Relaxed structures from a DFT study of P on Si's site at the C core of the basal 30° Shockley partial in SiC (P63mc)

They can include metastable forms and reference structures, such as a clean host or a free molecule. Learned potentials proposed many of the starting structures, and made any amorphous part.

The defect in the dipole's cell (C448PSi447, net moment 1 μB), relaxed in r2SCAN:
896
Lattice="19.1785 -20.1684 -0.681 18.2296 20.1684 0.7312 0 0 12.3107" pbc="T T T"
Si 11.856 0.266 0.045
Si 20.817 -2.2 0.134
C 15.39 -0.331 0.085
C 17.27 -17.957 0.191
Si 20.83 -17.329 0.194
C 20.896 -5.353 0.244
Si 19.105 -4.729 0.231
C 19.05 -2.834 0.159
C 24.431 -2.8 0.186
Si 15.489 -2.22 0.193
Si 26.209 -2.138 0.198
C 15.553 -15.434 0.288
C 20.89 -15.442 0.251
Si 19.114 -14.809 0.263
C 19.144 -12.913 0.296
C 24.505 -12.929 0.319
Si 15.587 -12.289 0.329
Si 20.929 -12.291 0.297
C 15.593 -10.403 0.328
C 20.934 -10.399 0.305
Si 17.37 -9.773 0.305
Si 22.715 -9.763 0.326
C 17.361 -7.879 0.286
C 22.706 -7.861 0.319
Si 15.582 -7.262 0.3
Si 20.919 -7.244 0.286
C 15.561 -5.376 0.273
Si 13.781 -4.756 0.312
Si 24.473 -4.696 0.28
C 13.739 -2.863 0.275
Si 10.246 -2.318 0.336
C 13.807 -12.903 0.367
C 10.257 -10.391 0.428
C 26.289 -10.404 0.386
Si 12.037 -9.775 0.377
C 12.032 -7.892 0.357
Si 10.252 -7.286 0.417
Si 26.285 -7.212 0.393
C 10.247 -5.412 0.421
C 26.281 -5.3 0.36
Si 28.072 -9.768 0.452
C 28.067 -7.856 0.477
Si 8.478 -4.787 0.494
Si 29.896 -4.699 0.543
C 8.481 -2.901 0.531
C 31.674 -5.351 0.596
C 29.941 -2.802 0.603
Si 4.999 -2.236 0.637
Si 8.667 0.263 0.603
C 3.222 -2.839 0.66
Si 31.754 -2.191 0.689
C 5.106 -0.308 0.687
C 31.881 -0.297 0.837
Si 3.315 0.326 0.76
Si 35.42 0.324 0.836
Si 30.143 0.345 0.911
C 3.425 2.203 0.869
Si 7.062 2.783 0.947
C 8.85 2.118 0.986
C 30.202 2.242 1.026
Si 33.74 2.846 0.962
C 7.088 4.675 0.991
Si 5.304 5.336 0.968
Si 7.113 7.86 1.044
Si 28.481 2.971 1.143
Si 10.7 5.299 1.123
Si 32.019 5.373 1.072
C 10.692 7.212 1.127
C 28.49 4.827 1.165
Si 26.711 5.419 1.242
C 26.709 7.297 1.233
Si 12.474 7.853 1.207
Si 28.489 7.903 1.174
C 12.466 9.753 1.216
Si 24.927 10.398 1.228
C 24.928 12.281 1.222
Si 12.473 12.923 1.247
C 24.997 2.252 1.317
C 12.498 4.684 1.257
C 23.182 4.752 1.323
Si 16.078 5.349 1.327
Si 21.404 5.371 1.343
C 16.053 7.245 1.283
C 21.384 7.264 1.309
Si 17.829 7.875 1.304
Si 23.154 7.895 1.284
C 17.819 9.765 1.291
C 23.149 9.776 1.265
Si 14.25 10.39 1.261
Si 19.597 10.398 1.291
C 14.254 12.29 1.281
C 19.604 12.293 1.297
Si 17.827 12.915 1.306
Si 23.158 12.906 1.269
C 17.853 14.804 1.337
C 23.173 14.792 1.298
Si 16.08 15.438 1.337
Si 21.409 15.43 1.334
Si 25.073 0.352 1.438
C 14.338 2.189 1.42
C 19.705 2.215 1.428
Si 12.524 2.788 1.352
Si 17.917 2.836 1.426
Si 23.223 2.864 1.372
C 17.865 4.725 1.358
C 16.133 17.333 1.398
Si 17.921 17.965 1.414
C 23.341 -0.298 1.527
Si 19.805 0.32 1.535
C 18.004 19.859 1.492
C 18.056 -0.322 1.574
Si 14.449 0.298 1.598
C 19.933 -17.96 1.718
Si 18.166 -17.328 1.739
C 16.391 -2.846 1.732
C 21.729 -2.823 1.696
Si 18.149 -2.211 1.686
Si 23.501 -2.182 1.69
C 12.655 -0.352 1.69
C 18.217 -15.439 1.796
Si 16.448 -14.807 1.827
Si 21.792 -14.815 1.801
C 21.822 -12.916 1.834
Si 18.254 -12.291 1.839
C 18.261 -10.401 1.843
Si 20.04 -9.768 1.841
C 14.694 -7.881 1.848
C 20.031 -7.872 1.826
Si 18.248 -7.253 1.818
C 18.224 -5.365 1.782
C 23.582 -5.335 1.821
Si 16.441 -4.74 1.793
Si 21.782 -4.718 1.777
C 27.207 -2.722 1.817
Si 12.826 -2.234 1.806
C 16.473 -12.913 1.859
Si 12.926 -12.276 1.917
Si 23.609 -12.294 1.855
C 12.928 -10.397 1.908
C 23.611 -10.396 1.871
Si 14.703 -9.772 1.869
Si 25.395 -9.76 1.916
C 25.388 -7.848 1.921
Si 12.913 -7.267 1.884
Si 23.598 -7.23 1.863
C 12.892 -5.379 1.867
Si 11.113 -4.759 1.943
Si 27.192 -4.655 1.904
C 11.062 -2.831 1.948
Si 9.364 -9.775 1.975
C 9.361 -7.898 1.962
Si 7.589 -7.277 2.021
Si 28.966 -7.224 2.034
C 7.596 -5.397 2.043
C 28.976 -5.318 2.051
Si 5.836 -4.75 2.103
Si 7.664 -2.257 2.116
Si 29.053 -2.159 2.144
Si 32.582 -4.722 2.159
C 5.873 -2.848 2.156
C 32.633 -2.826 2.227
Si 2.347 -2.209 2.212
C 7.826 -0.365 2.191
Si 34.432 -2.2 2.265
C 2.434 -0.314 2.281
Si 0.67 0.322 2.31
Si 6.04 0.301 2.278
Si 27.636 0.55 2.348
C 34.522 -0.306 2.364
Si 32.763 0.331 2.402
C 6.126 2.177 2.439
Si 4.34 2.825 2.429
C 29.275 -0.293 2.455
C 32.845 2.219 2.496
C 4.396 4.713 2.489
Si 9.786 2.732 2.622
Si 31.093 2.861 2.568
C 9.793 4.647 2.626
C 31.126 4.75 2.617
Si 8.001 5.308 2.561
C 8.01 7.219 2.588
C 27.619 2.368 2.706
Si 29.371 5.417 2.696
C 29.377 7.296 2.705
Si 9.794 7.85 2.655
C 9.788 9.755 2.68
Si 11.57 10.393 2.746
Si 25.852 2.917 2.826
C 25.827 4.791 2.799
Si 13.396 5.329 2.799
Si 24.054 5.396 2.845
C 13.376 7.231 2.761
C 18.721 7.254 2.85
C 24.043 7.282 2.821
Si 15.155 7.866 2.81
Si 20.494 7.883 2.846
Si 25.818 7.902 2.778
C 15.145 9.758 2.806
C 20.486 9.77 2.828
C 25.815 9.777 2.759
Si 16.926 10.394 2.828
Si 22.262 10.401 2.809
C 11.57 12.3 2.772
C 16.933 12.291 2.84
C 22.267 12.291 2.81
Si 15.153 12.915 2.829
Si 20.495 12.914 2.837
C 11.607 2.136 2.894
C 22.355 2.229 2.931
Si 15.239 2.824 2.949
C 15.191 4.713 2.866
C 20.527 4.735 2.893
Si 18.746 5.36 2.889
C 15.179 14.807 2.861
C 20.517 14.803 2.867
Si 18.748 15.436 2.885
C 18.797 17.33 2.941
C 26.054 -0.248 2.991
Si 22.445 0.334 3.047
C 17.036 2.205 2.974
Si 20.576 2.846 2.953
C 15.4 -0.335 3.13
C 20.697 -0.312 3.093
Si 17.148 0.31 3.088
C 19.048 -2.834 3.24
Si 20.814 -2.2 3.214
C 17.271 -17.957 3.268
Si 20.835 -17.33 3.269
C 20.889 -15.441 3.328
Si 19.115 -14.809 3.34
C 15.561 -5.376 3.347
C 20.895 -5.354 3.323
Si 19.104 -4.729 3.309
C 13.739 -2.867 3.332
C 24.448 -2.788 3.263
Si 15.49 -2.223 3.258
Si 26.236 -2.118 3.281
Si 11.791 0.256 3.293
C 15.554 -15.434 3.365
C 13.808 -12.904 3.445
C 19.144 -12.913 3.373
C 24.502 -12.923 3.397
Si 15.587 -12.289 3.405
Si 20.927 -12.29 3.374
C 15.593 -10.404 3.402
C 20.933 -10.398 3.383
Si 17.37 -9.773 3.382
Si 22.715 -9.763 3.404
C 12.032 -7.892 3.434
C 17.362 -7.879 3.363
C 22.706 -7.862 3.397
Si 15.583 -7.262 3.377
Si 20.918 -7.245 3.364
C 26.283 -5.3 3.435
Si 13.782 -4.758 3.384
Si 24.479 -4.69 3.357
C 10.256 -10.389 3.506
C 26.29 -10.403 3.464
Si 12.037 -9.775 3.453
Si 28.072 -9.768 3.529
Si 10.252 -7.288 3.486
Si 26.286 -7.211 3.47
C 10.246 -5.415 3.491
C 28.068 -7.856 3.554
Si 8.476 -4.791 3.583
Si 29.894 -4.7 3.626
C 8.472 -2.916 3.642
Si 10.228 -2.316 3.596
C 31.673 -5.351 3.674
C 3.22 -2.844 3.733
C 29.937 -2.804 3.694
Si 4.995 -2.22 3.716
Si 31.749 -2.186 3.774
C 5.082 -0.326 3.775
Si 3.329 0.319 3.829
Si 8.597 0.268 3.841
C 31.862 -0.294 3.933
Si 35.426 0.324 3.913
C 3.428 2.203 3.944
Si 30.103 0.353 4.006
Si 7.039 2.81 4.023
Si 33.741 2.846 4.039
Si 5.301 5.345 4.045
C 8.813 2.141 4.082
C 30.205 2.24 4.111
C 7.083 4.697 4.076
Si 32.02 5.373 4.149
Si 7.113 7.861 4.122
C 10.217 -0.506 4.156
Si 28.475 2.927 4.23
C 28.486 4.803 4.246
Si 10.701 5.3 4.198
C 10.692 7.213 4.203
C 12.504 4.689 4.329
Si 26.713 5.414 4.32
C 26.71 7.295 4.31
Si 12.474 7.853 4.284
Si 28.488 7.905 4.252
C 12.466 9.753 4.294
C 23.15 9.777 4.342
Si 14.25 10.39 4.338
Si 24.927 10.399 4.304
C 24.929 12.283 4.299
Si 12.473 12.923 4.325
Si 23.158 12.909 4.344
C 24.997 2.261 4.391
Si 12.538 2.798 4.424
Si 23.224 2.865 4.447
C 17.864 4.724 4.436
C 23.181 4.753 4.4
Si 16.076 5.347 4.405
Si 21.405 5.372 4.42
C 16.052 7.244 4.361
C 21.384 7.265 4.387
Si 17.828 7.875 4.382
Si 23.154 7.896 4.361
C 17.818 9.765 4.369
Si 19.597 10.398 4.369
C 14.254 12.29 4.358
C 19.604 12.292 4.375
Si 17.827 12.915 4.384
C 17.854 14.804 4.415
C 23.174 14.795 4.371
Si 16.081 15.438 4.414
Si 21.408 15.431 4.41
Si 25.113 0.369 4.499
C 14.356 2.191 4.493
C 19.702 2.214 4.507
Si 17.914 2.834 4.505
C 16.135 17.333 4.475
Si 17.923 17.965 4.492
C 23.362 -0.289 4.588
Si 19.795 0.319 4.615
C 18.01 19.859 4.569
C 12.846 -0.367 4.749
C 18.038 -0.321 4.655
Si 14.536 0.297 4.662
C 19.935 -17.959 4.795
Si 18.167 -17.329 4.816
C 16.38 -2.843 4.811
C 21.733 -2.82 4.771
Si 18.142 -2.21 4.765
Si 23.505 -2.174 4.763
C 18.217 -15.439 4.874
Si 16.447 -14.807 4.905
Si 21.789 -14.811 4.878
C 16.473 -12.912 4.937
C 21.82 -12.913 4.912
Si 18.254 -12.29 4.917
Si 23.608 -12.293 4.934
C 18.26 -10.401 4.921
Si 14.708 -9.778 4.947
Si 20.039 -9.768 4.919
C 14.705 -7.893 4.926
C 20.029 -7.872 4.905
Si 18.246 -7.253 4.896
Si 23.598 -7.23 4.939
C 12.926 -5.418 4.944
C 18.221 -5.364 4.86
C 23.583 -5.335 4.895
Si 16.435 -4.738 4.872
Si 21.784 -4.717 4.853
C 27.198 -2.732 4.898
Si 12.873 -2.261 4.88
Si 12.926 -12.276 4.993
C 12.929 -10.396 4.986
C 23.611 -10.395 4.95
Si 25.395 -9.76 4.993
C 9.364 -7.89 5.04
C 25.389 -7.848 4.999
Si 12.93 -7.287 4.961
Si 11.153 -4.838 5.017
Si 27.189 -4.658 4.983
C 11.165 -3.008 5.019
Si 9.366 -9.772 5.054
Si 7.588 -7.278 5.1
Si 28.966 -7.225 5.112
C 7.589 -5.404 5.124
C 28.974 -5.322 5.13
Si 5.828 -4.755 5.181
Si 32.584 -4.723 5.236
C 5.842 -2.867 5.239
Si 7.6 -2.249 5.195
Si 29.023 -2.147 5.223
C 32.639 -2.828 5.302
Si 2.353 -2.207 5.29
Si 34.435 -2.2 5.341
C 7.612 -0.356 5.29
C 2.442 -0.313 5.365
C 34.532 -0.306 5.439
Si 0.676 0.321 5.39
Si 5.928 0.309 5.363
C 29.162 -0.263 5.516
Si 32.776 0.332 5.47
C 6.1 2.19 5.519
Si 4.331 2.835 5.505
C 32.849 2.221 5.574
Si 31.097 2.863 5.641
C 4.39 4.722 5.567
Si 8.004 5.313 5.637
Si 9.801 2.745 5.684
C 9.798 4.655 5.702
C 31.127 4.752 5.693
C 8.011 7.223 5.667
Si 9.795 7.85 5.733
C 27.59 2.372 5.78
Si 29.373 5.419 5.765
C 13.375 7.229 5.84
C 29.378 7.297 5.779
C 9.789 9.756 5.758
C 25.816 9.78 5.836
Si 11.571 10.393 5.823
C 11.57 12.3 5.849
C 10.243 -0.514 5.895
Si 25.837 2.928 5.901
C 15.189 4.712 5.947
C 25.821 4.797 5.879
Si 13.394 5.326 5.88
Si 24.051 5.399 5.923
C 18.722 7.254 5.927
C 24.042 7.284 5.899
Si 15.154 7.865 5.888
Si 20.494 7.883 5.923
Si 25.818 7.903 5.854
C 15.144 9.758 5.884
C 20.487 9.771 5.906
Si 16.926 10.393 5.905
Si 22.263 10.402 5.886
C 16.933 12.29 5.918
C 22.269 12.293 5.887
Si 15.153 12.915 5.907
Si 20.495 12.915 5.915
C 15.18 14.806 5.938
C 20.518 14.802 5.945
C 25.947 -0.285 6.047
C 11.637 2.155 5.952
C 22.359 2.229 6.008
Si 15.235 2.823 6.029
Si 20.578 2.846 6.03
C 20.528 4.735 5.971
Si 18.746 5.36 5.967
Si 18.749 15.436 5.963
C 18.799 17.331 6.02
Si 22.456 0.335 6.115
Si 27.59 0.553 6.143
C 17.034 2.205 6.057
C 15.392 -0.33 6.242
C 20.705 -0.312 6.166
Si 11.867 0.267 6.199
Si 17.144 0.311 6.187
C 17.271 -17.957 6.346
Si 20.833 -17.329 6.348
C 19.05 -2.834 6.315
C 24.431 -2.8 6.342
Si 15.49 -2.219 6.349
Si 20.816 -2.2 6.29
C 15.553 -15.434 6.443
C 20.888 -15.441 6.406
Si 19.114 -14.809 6.418
C 17.361 -7.879 6.442
Si 20.918 -7.244 6.441
C 15.561 -5.375 6.428
C 20.896 -5.353 6.399
Si 19.105 -4.729 6.386
Si 24.473 -4.696 6.435
C 13.739 -2.862 6.431
Si 26.209 -2.138 6.353
C 13.807 -12.904 6.523
C 19.143 -12.913 6.451
C 24.504 -12.926 6.475
Si 15.587 -12.289 6.484
Si 20.927 -12.29 6.452
C 15.593 -10.403 6.483
C 20.933 -10.398 6.461
C 26.29 -10.404 6.542
Si 12.037 -9.775 6.533
Si 17.37 -9.773 6.461
Si 22.715 -9.762 6.482
C 12.032 -7.892 6.512
C 22.706 -7.861 6.475
Si 15.582 -7.262 6.456
Si 26.285 -7.212 6.549
C 26.281 -5.3 6.515
Si 13.781 -4.756 6.467
Si 10.248 -2.316 6.49
C 10.257 -10.39 6.583
Si 28.072 -9.768 6.607
C 28.067 -7.856 6.633
Si 10.253 -7.286 6.573
C 10.248 -5.412 6.576
Si 8.478 -4.785 6.649
Si 29.896 -4.699 6.699
C 8.484 -2.904 6.688
Si 8.668 0.254 6.738
C 31.674 -5.351 6.751
C 3.22 -2.844 6.817
C 29.941 -2.802 6.759
Si 4.994 -2.22 6.802
Si 31.755 -2.191 6.844
C 5.073 -0.327 6.909
Si 3.325 0.32 6.926
C 31.882 -0.297 6.991
Si 35.424 0.323 6.992
C 3.425 2.204 7.024
Si 30.144 0.345 7.066
C 8.848 2.117 7.14
Si 7.053 2.793 7.082
Si 33.74 2.845 7.117
Si 5.303 5.34 7.12
C 30.202 2.242 7.182
C 7.091 4.687 7.152
Si 32.019 5.373 7.227
Si 7.113 7.86 7.2
Si 28.481 2.971 7.299
C 28.49 4.827 7.32
Si 10.699 5.299 7.278
C 10.691 7.212 7.282
Si 28.489 7.903 7.329
C 12.497 4.684 7.413
Si 26.711 5.419 7.397
C 16.053 7.245 7.439
C 26.709 7.297 7.388
Si 12.474 7.853 7.362
Si 23.154 7.895 7.44
C 12.466 9.753 7.371
C 17.819 9.765 7.447
C 23.149 9.776 7.42
Si 14.25 10.39 7.416
Si 19.597 10.398 7.446
Si 24.926 10.398 7.383
C 14.254 12.29 7.436
C 24.928 12.281 7.377
Si 12.473 12.923 7.403
Si 23.158 12.908 7.423
C 24.997 2.252 7.472
Si 12.524 2.787 7.507
Si 23.223 2.864 7.528
C 17.865 4.725 7.513
C 23.182 4.752 7.478
Si 16.078 5.349 7.482
Si 21.404 5.371 7.498
C 21.384 7.264 7.465
Si 17.829 7.875 7.459
C 19.604 12.293 7.453
Si 17.827 12.915 7.462
C 17.854 14.804 7.493
C 23.174 14.794 7.454
Si 16.081 15.438 7.492
Si 21.408 15.431 7.489
Si 25.073 0.352 7.593
C 14.339 2.189 7.576
C 19.705 2.215 7.584
Si 17.917 2.836 7.582
C 16.134 17.334 7.554
Si 17.923 17.965 7.57
C 18.009 19.859 7.649
C 18.056 -0.322 7.731
C 23.341 -0.298 7.682
Si 19.805 0.32 7.691
Si 18.149 -2.211 7.842
Si 23.501 -2.182 7.846
C 12.657 -0.351 7.849
Si 14.45 0.299 7.755
C 19.932 -17.959 7.873
Si 18.165 -17.328 7.894
C 18.224 -5.365 7.937
Si 16.441 -4.74 7.949
Si 21.782 -4.718 7.932
C 16.391 -2.846 7.888
C 21.729 -2.823 7.851
C 18.217 -15.439 7.951
Si 16.447 -14.807 7.982
Si 21.792 -14.815 7.954
C 16.473 -12.913 8.014
C 21.822 -12.916 7.989
Si 18.254 -12.29 7.994
Si 23.608 -12.294 8.011
C 18.261 -10.401 7.998
C 23.611 -10.396 8.028
Si 14.703 -9.772 8.024
Si 20.04 -9.768 7.997
C 14.694 -7.881 8.004
C 20.031 -7.872 7.982
Si 12.913 -7.267 8.039
Si 18.248 -7.253 7.974
Si 23.598 -7.23 8.018
C 12.892 -5.379 8.023
C 23.582 -5.335 7.976
C 27.207 -2.722 7.972
Si 12.827 -2.234 7.962
Si 12.926 -12.276 8.072
C 12.928 -10.397 8.063
Si 9.364 -9.775 8.131
Si 25.395 -9.76 8.071
C 9.361 -7.898 8.117
C 25.388 -7.848 8.077
Si 11.113 -4.759 8.098
Si 27.192 -4.655 8.06
C 11.063 -2.83 8.106
Si 7.589 -7.277 8.176
Si 28.966 -7.224 8.189
C 7.596 -5.398 8.199
C 28.976 -5.318 8.206
Si 5.837 -4.751 8.258
Si 32.582 -4.722 8.314
C 5.874 -2.849 8.319
Si 7.664 -2.257 8.266
Si 29.053 -2.159 8.299
C 7.824 -0.364 8.345
C 32.633 -2.826 8.382
Si 2.348 -2.208 8.366
Si 34.432 -2.2 8.42
C 2.434 -0.314 8.45
Si 6.038 0.302 8.421
C 34.523 -0.306 8.519
Si 0.669 0.322 8.471
Si 27.635 0.55 8.504
C 29.274 -0.293 8.61
Si 32.763 0.331 8.557
C 6.124 2.178 8.591
Si 4.338 2.825 8.577
C 4.396 4.714 8.643
C 32.845 2.219 8.652
Si 31.093 2.861 8.723
Si 7.999 5.306 8.716
C 8.009 7.218 8.747
Si 9.783 2.732 8.767
C 9.791 4.646 8.781
C 31.126 4.75 8.772
Si 9.793 7.849 8.812
C 9.788 9.755 8.836
C 27.619 2.368 8.862
Si 29.371 5.417 8.851
C 13.376 7.23 8.916
C 29.377 7.296 8.861
Si 25.818 7.902 8.933
C 25.815 9.777 8.914
Si 11.57 10.392 8.901
C 11.57 12.3 8.927
C 11.604 2.136 9.049
Si 25.852 2.917 8.981
C 15.191 4.713 9.022
C 20.527 4.735 9.049
C 25.827 4.791 8.954
Si 13.396 5.329 8.954
Si 18.746 5.36 9.045
Si 24.055 5.396 9.001
C 18.721 7.254 9.005
C 24.043 7.282 8.976
Si 15.155 7.866 8.966
Si 20.494 7.883 9.001
C 15.145 9.758 8.961
C 20.486 9.77 8.984
Si 16.926 10.394 8.983
Si 22.262 10.401 8.964
C 16.932 12.291 8.996
C 22.267 12.291 8.964
Si 15.153 12.915 8.984
Si 20.495 12.914 8.993
C 15.179 14.807 9.016
C 20.517 14.803 9.023
Si 18.748 15.436 9.041
C 26.054 -0.248 9.146
C 17.036 2.205 9.13
C 22.355 2.229 9.086
Si 15.238 2.823 9.104
Si 20.576 2.847 9.108
C 18.797 17.33 9.099
C 20.698 -0.312 9.249
Si 17.147 0.31 9.245
Si 22.445 0.334 9.202
C 15.399 -0.335 9.288
C 17.27 -17.956 9.424
Si 20.829 -17.328 9.423
C 19.048 -2.834 9.395
C 24.448 -2.788 9.418
Si 15.49 -2.223 9.414
Si 20.814 -2.2 9.37
Si 26.236 -2.118 9.437
Si 11.785 0.257 9.448
C 15.554 -15.434 9.52
C 20.89 -15.442 9.484
Si 19.114 -14.809 9.496
C 19.144 -12.913 9.529
Si 20.928 -12.292 9.529
C 20.934 -10.399 9.539
Si 17.37 -9.773 9.537
C 17.361 -7.879 9.518
Si 15.582 -7.262 9.533
Si 20.918 -7.245 9.52
C 15.561 -5.376 9.502
C 20.895 -5.354 9.478
Si 13.782 -4.758 9.54
Si 19.104 -4.729 9.465
Si 24.479 -4.69 9.512
C 13.739 -2.867 9.488
C 13.808 -12.903 9.6
C 24.502 -12.927 9.553
Si 15.587 -12.289 9.56
C 15.593 -10.403 9.558
C 26.289 -10.404 9.62
Si 12.037 -9.775 9.609
Si 22.715 -9.764 9.56
C 12.032 -7.892 9.589
C 22.706 -7.863 9.553
Si 10.252 -7.288 9.641
Si 26.286 -7.212 9.625
C 10.246 -5.414 9.647
C 26.283 -5.3 9.591
C 10.256 -10.389 9.661
Si 28.072 -9.768 9.685
C 28.068 -7.856 9.71
Si 8.475 -4.793 9.737
C 31.673 -5.351 9.829
Si 29.894 -4.7 9.781
C 8.469 -2.913 9.799
C 29.936 -2.804 9.849
Si 10.226 -2.317 9.751
C 3.223 -2.838 9.89
Si 5.001 -2.232 9.878
Si 31.749 -2.187 9.929
C 5.11 -0.303 9.996
Si 3.316 0.327 9.994
Si 8.591 0.278 9.976
C 31.861 -0.294 10.088
Si 35.422 0.324 10.069
C 3.424 2.203 10.096
Si 30.103 0.353 10.161
C 8.811 2.14 10.235
Si 7.042 2.8 10.156
Si 33.74 2.846 10.194
C 7.078 4.684 10.237
Si 5.299 5.341 10.198
C 10.198 -0.508 10.32
C 30.205 2.24 10.266
Si 32.02 5.373 10.305
Si 7.112 7.86 10.278
Si 28.475 2.927 10.385
C 28.486 4.803 10.402
Si 10.701 5.299 10.352
C 10.692 7.212 10.358
Si 12.474 7.853 10.44
Si 28.488 7.905 10.407
C 12.466 9.753 10.449
C 24.997 2.261 10.546
C 12.503 4.688 10.484
Si 26.713 5.414 10.475
C 16.052 7.244 10.517
C 21.384 7.264 10.542
C 26.71 7.295 10.466
Si 17.828 7.875 10.537
Si 23.154 7.895 10.517
C 17.818 9.764 10.524
C 23.15 9.777 10.498
Si 14.249 10.39 10.494
Si 19.597 10.398 10.524
Si 24.927 10.399 10.46
C 14.254 12.29 10.514
C 19.604 12.292 10.531
C 24.929 12.282 10.454
Si 12.473 12.923 10.481
Si 17.827 12.914 10.54
Si 23.158 12.906 10.498
C 23.173 14.792 10.526
C 14.354 2.19 10.648
Si 12.536 2.797 10.579
Si 23.224 2.865 10.603
C 17.864 4.724 10.591
C 23.181 4.753 10.555
Si 16.076 5.347 10.56
Si 21.405 5.372 10.575
C 17.853 14.804 10.57
Si 16.081 15.438 10.57
Si 21.409 15.43 10.565
C 16.134 17.333 10.631
Si 17.921 17.965 10.647
C 23.362 -0.289 10.743
Si 25.113 0.369 10.654
C 19.702 2.214 10.662
Si 17.914 2.834 10.66
C 18.005 19.859 10.726
C 18.038 -0.321 10.811
Si 14.529 0.297 10.817
Si 19.795 0.319 10.77
C 21.733 -2.82 10.926
Si 18.142 -2.21 10.92
Si 23.506 -2.174 10.918
C 12.834 -0.367 10.906
C 19.933 -17.959 10.951
Si 18.165 -17.328 10.972
C 18.217 -15.439 11.029
Si 21.791 -14.817 11.034
C 18.221 -5.364 11.015
Si 16.436 -4.738 11.027
Si 21.784 -4.717 11.009
C 16.381 -2.843 10.967
Si 12.871 -2.262 11.036
Si 16.447 -14.807 11.06
C 16.473 -12.912 11.092
C 21.824 -12.918 11.067
Si 12.926 -12.275 11.149
Si 18.254 -12.29 11.072
Si 23.609 -12.295 11.089
C 12.928 -10.396 11.141
C 18.26 -10.401 11.076
C 23.612 -10.397 11.106
Si 14.708 -9.778 11.102
Si 20.039 -9.769 11.075
Si 25.395 -9.76 11.149
C 14.704 -7.893 11.081
C 20.029 -7.872 11.06
Si 12.93 -7.287 11.117
Si 18.246 -7.253 11.052
Si 23.598 -7.23 11.094
C 12.925 -5.418 11.1
C 23.583 -5.335 11.05
Si 27.189 -4.658 11.138
C 27.198 -2.732 11.053
Si 9.366 -9.772 11.209
C 9.364 -7.89 11.196
C 25.389 -7.848 11.154
Si 11.153 -4.837 11.173
C 11.162 -3.006 11.175
Si 7.588 -7.281 11.256
Si 28.966 -7.226 11.267
C 7.589 -5.405 11.279
C 28.974 -5.322 11.285
Si 5.828 -4.768 11.336
Si 7.597 -2.267 11.349
Si 32.583 -4.723 11.391
C 5.844 -2.876 11.394
Si 2.349 -2.208 11.445
Si 29.023 -2.147 11.378
C 7.571 -0.336 11.449
C 32.638 -2.829 11.458
Si 34.434 -2.2 11.496
C 2.436 -0.312 11.52
Si 0.667 0.322 11.545
P 5.938 0.303 11.518
C 34.529 -0.306 11.594
Si 32.774 0.332 11.626
C 29.162 -0.263 11.671
C 6.092 2.124 11.66
C 32.849 2.221 11.729
Si 4.312 2.825 11.656
C 4.398 4.707 11.722
Si 9.802 2.747 11.84
Si 31.097 2.863 11.797
C 31.127 4.752 11.849
Si 8.003 5.308 11.792
C 8.01 7.218 11.822
C 27.59 2.372 11.935
C 9.798 4.654 11.857
Si 29.373 5.419 11.92
C 29.378 7.297 11.935
Si 9.794 7.849 11.889
C 9.788 9.754 11.913
C 10.22 -0.512 12.046
C 25.821 4.798 12.034
Si 13.394 5.326 12.035
C 13.375 7.228 11.995
Si 15.155 7.865 12.044
Si 25.818 7.903 12.01
C 15.144 9.758 12.039
C 25.816 9.779 11.991
Si 11.57 10.392 11.979
Si 22.262 10.401 12.041
C 11.57 12.299 12.005
C 22.269 12.292 12.042
C 11.633 2.154 12.108
Si 25.837 2.928 12.056
C 15.189 4.712 12.102
C 20.528 4.735 12.126
Si 18.746 5.359 12.122
Si 24.051 5.399 12.078
C 18.722 7.254 12.082
C 24.042 7.284 12.054
Si 20.494 7.883 12.079
C 20.487 9.77 12.062
Si 16.926 10.393 12.061
C 16.932 12.29 12.073
Si 15.153 12.915 12.062
Si 20.495 12.915 12.07
C 15.18 14.806 12.093
C 20.519 14.805 12.1
Si 18.748 15.436 12.118
C 25.947 -0.285 12.203
C 17.033 2.205 12.212
C 22.359 2.229 12.163
Si 15.234 2.822 12.184
Si 20.578 2.846 12.185
C 18.799 17.331 12.175
C 20.706 -0.312 12.321
Si 17.142 0.311 12.341
Si 22.456 0.335 12.27
Si 27.59 0.553 12.298
